Relaxed crystal structures

Sc2Mg2Ru (I4/mmm), relaxed in r2SCAN:
{"group": "I4/mmm", "cell": {"a": 3.245, "c": 19.583}, "sites": [["Sc", "4e", 0, 0, 0.4225], ["Mg", "4e", 0, 0, 0.1972], ["Ru", "2a", 0, 0, 0]]}

Sc2Pt2Al (Immm), relaxed in r2SCAN:
{"group": "Immm", "cell": {"a": 7.855, "b": 5.494, "c": 4.222}, "sites": [["Sc", "4f", 0.1988, 0.5, 0], ["Pt", "4h", 0, 0.2607, 0.5], ["Al", "2a", 0, 0, 0]]}

Sc2Pt2Al (C2/m), relaxed in r2SCAN:
{"group": "C2/m", "cell": {"a": 10.192, "b": 4.213, "c": 9.333, "beta": 114.96}, "sites": [["Sc", "4i", 1.0001, 0, 0.3282], ["Sc", "4i", 0.1771, 0, 0.0944], ["Al", "4i", 0.7146, 0, 0.3677], ["Pt", "4i", 0.3554, 0, 0.404], ["Pt", "4i", 0.4617, 0, 0.124]]}

Sc2Pt2Al (P4/mbm), relaxed in r2SCAN:
{"group": "P4/mbm", "cell": {"a": 7.221, "c": 3.495}, "sites": [["Sc", "4h", 0.166, 0.666, 0.5], ["Pt", "4g", 0.3613, 0.8613, 0], ["Al", "2a", 0, 0, 0]]}

Sc2PdPt2 (Ama2), relaxed in r2SCAN:
{"group": "Ama2", "cell": {"a": 4.754, "b": 4.831, "c": 14.842}, "sites": [["Pt", "4b", 0.25, 0.7747, 0], ["Sc", "4b", 0.25, 0.2735, 0.1101], ["Sc", "4b", 0.25, 0.2703, 0.8945], ["Pt", "4b", 0.25, 0.7926, 0.1982], ["Pd", "4b", 0.25, 0.7942, 0.804]]}

Sc2Pt2Ga (Immm), relaxed in r2SCAN:
{"group": "Immm", "cell": {"a": 7.769, "b": 5.491, "c": 4.255}, "sites": [["Sc", "4f", 0.1979, 0.5, 0], ["Pt", "4h", 0, 0.2618, 0.5], ["Ga", "2a", 0, 0, 0]]}

Sc2Pt2Sn (Immm), relaxed in r2SCAN:
{"group": "Immm", "cell": {"a": 7.762, "b": 5.589, "c": 4.479}, "sites": [["Sc", "4f", 0.2, 0.5, 0], ["Pt", "4h", 0, 0.269, 0.5], ["Sn", "2a", 0, 0, 0]]}

Sc2Pt2Sn (P3m1), relaxed in r2SCAN:
{"group": "P3m1", "cell": {"a": 4.54, "c": 5.605}, "sites": [["Sn", "1a", 0, 0, 0], ["Sc", "1c", "2/3", "1/3", 0.3004], ["Pt", "1a", 0, 0, 0.4912], ["Sc", "1b", "1/3", "2/3", 0.6823], ["Pt", "1c", "2/3", "1/3", 0.8048]]}

Sc2Pt2Sn (P3m1), relaxed in r2SCAN:
{"group": "P3m1", "cell": {"a": 4.568, "c": 11.06}, "sites": [["Sn", "1a", 0, 0, 0], ["Sc", "1c", "2/3", "1/3", 0.1657], ["Pt", "1a", 0, 0, 0.2441], ["Sn", "1b", "1/3", "2/3", 0.3242], ["Sc", "1a", 0, 0, 0.4814], ["Pt", "1b", "1/3", "2/3", 0.5852], ["Sc", "1c", "2/3", "1/3", 0.6578], ["Pt", "1a", 0, 0, 0.737], ["Sc", "1b", "1/3", "2/3", 0.8428], ["Pt", "1c", "2/3", "1/3", 0.9101]]}

Sc2Pt2In (P3m1), relaxed in r2SCAN:
{"group": "P3m1", "cell": {"a": 4.571, "c": 11.095}, "sites": [["In", "1a", 0, 0, 0], ["Sc", "1c", "2/3", "1/3", 0.1634], ["Pt", "1a", 0, 0, 0.2434], ["In", "1b", "1/3", "2/3", 0.3304], ["Sc", "1a", 0, 0, 0.4848], ["Pt", "1b", "1/3", "2/3", 0.589], ["Sc", "1c", "2/3", "1/3", 0.6597], ["Pt", "1a", 0, 0, 0.7417], ["Sc", "1b", "1/3", "2/3", 0.8459], ["Pt", "1c", "2/3", "1/3", 0.9067]]}
